Relaxed surfaces of NiP (Fm-3m)

Miller indices refer to the conventional cell with roughly a = 10.0 Å. A slab's termination, or an adsorbate's site, needn't be the most stable one. Unless it was free, the lattice is the bulk crystal's, which may come from another functional.

A (310) slab (56 Ni and 56 P atoms), relaxed in r2SCAN with the first 48 atoms held:
112
Lattice="10.0569 0 0 0 15.9014 0 0 0 24.3499" pbc="T T F"
Ni 1.262 2.382 10.17
Ni 8.795 2.382 10.17
P 2.514 6.361 10.176
P 7.543 6.361 10.176
Ni 1.262 10.339 10.182
Ni 8.795 10.339 10.182
P 2.484 14.311 10.176
P 7.572 14.311 10.176
P 5.028 8.755 10.943
P 0 0.767 10.962
P 5.028 0.823 10.98
Ni 1.262 4.776 10.968
Ni 8.795 4.776 10.968
P 0 8.736 10.999
Ni 3.767 12.715 10.974
Ni 6.29 12.715 10.974
P 2.544 3.18 11.766
P 7.513 3.18 11.766
Ni 3.767 7.153 11.76
Ni 6.29 7.153 11.76
P 2.514 11.131 11.766
P 7.543 11.131 11.766
Ni 3.767 15.109 11.772
Ni 6.29 15.109 11.772
P 0 13.526 12.533
Ni 1.262 1.584 12.564
Ni 8.795 1.584 12.564
P 5.028 5.537 12.552
P 0 5.594 12.571
Ni 3.767 9.547 12.558
Ni 6.29 9.547 12.558
P 5.028 13.507 12.589
P 2.514 0 13.356
P 7.543 0 13.356
Ni 1.262 3.978 13.362
Ni 8.795 3.978 13.362
P 2.484 7.951 13.356
P 7.572 7.951 13.356
Ni 1.262 11.923 13.351
Ni 8.795 11.923 13.351
P 5.028 2.395 14.123
P 0 10.308 14.142
Ni 1.262 14.317 14.148
Ni 8.795 14.317 14.148
P 0 2.376 14.18
Ni 3.767 6.355 14.154
Ni 6.29 6.355 14.154
P 5.028 10.364 14.161
P 2.107 7.17 7.071
P 7.95 7.17 7.071
Ni 1.25 9.177 7.097
Ni 8.807 9.177 7.097
P 1.663 13.493 7.395
P 8.394 13.493 7.395
P 0 7.408 7.647
P 0 14.925 7.682
P 5.028 15.093 7.739
Ni 1.283 11.487 7.969
Ni 8.774 11.487 7.969
Ni 3.751 6.481 8.47
Ni 6.306 6.481 8.47
Ni 3.663 13.554 8.477
Ni 6.394 13.554 8.477
P 2.632 9.796 8.575
P 7.425 9.796 8.575
P 5.028 4.675 8.679
P 5.028 8.389 8.737
P 2.804 1.893 8.797
P 7.253 1.893 8.797
Ni 1.285 0.049 9.325
Ni 8.772 0.049 9.325
P 0 4.02 9.323
Ni 1.363 7.974 9.326
Ni 8.694 7.974 9.326
P 5.028 11.996 9.297
Ni 3.775 0.073 9.358
Ni 6.281 0.073 9.358
Ni 3.181 3.968 9.586
Ni 6.876 3.968 9.586
P 0 12.01 9.604
Ni 1.23 6.421 14.339
Ni 8.827 6.421 14.339
P 5.028 4.494 14.553
P 5.028 13.107 14.775
Ni 3.771 0.896 14.923
Ni 6.286 0.896 14.923
Ni 3.701 8.882 15
Ni 6.356 8.882 15
P 2.567 12.727 14.964
P 7.49 12.727 14.964
Ni 3.181 3.377 15.078
Ni 6.876 3.377 15.078
P 0 4.648 15.405
P 1.861 1.808 15.683
P 8.196 1.808 15.683
Ni 1.404 10.944 15.722
Ni 8.652 10.944 15.722
P 5.028 15.197 15.77
P 2.172 5.071 15.902
P 7.885 5.071 15.902
P 5.028 7.324 15.86
Ni 2.033 15.603 15.943
Ni 8.024 15.603 15.943
P 0 14.938 15.959
P 0 7.605 16.096
P 1.781 8.888 16.228
P 8.276 8.888 16.228
Ni 2.919 7.04 16.352
Ni 7.138 7.04 16.352
Ni 1.227 13.266 16.528
Ni 8.83 13.266 16.528
P 0 11.629 17.278
